Relaxed structures from a DFT study of the gas-phase oxidative addition RhH(CO)3 + NH3 → RhH2(NH2)(CO)3

They can include metastable forms and fragments. Learned potentials proposed many of the starting structures.

A free molecule (3 C, 4 H, 1 N, 3 O and 1 Rh atoms, singlet), relaxed in ωB97X-D3(BJ):
12
pbc="F F F"
Rh 0.139 -0.134 -0.26
C 0.158 -1.272 -1.822
O 0.261 -1.905 -2.758
C -0.46 -1.456 1.176
O -0.698 -2.122 2.055
C -1.604 0.849 -0.563
O -2.523 1.488 -0.716
H 0.895 0.925 -1.122
H 1.625 -0.574 -0.049
N 0.415 1.127 1.358
H 0.427 2.083 1.013
H 1.365 0.991 1.688

The reactants' complex (3 C, 4 H, 1 N, 3 O and 1 Rh atoms, singlet), relaxed in ωB97X-D3(BJ):
12
pbc="F F F"
Rh -0.278 0.148 -0.457
C 0.684 -1.025 -1.672
O 1.193 -1.68 -2.458
C 0.205 2.03 -0.388
O 0.436 3.149 -0.429
C -2.031 -0.397 0.185
O -3.097 -0.687 0.477
H -1.052 0.561 -1.728
N 0.847 -0.452 1.392
H 1.837 -0.256 1.296
H 0.744 -1.443 1.577
H 0.51 0.051 2.205
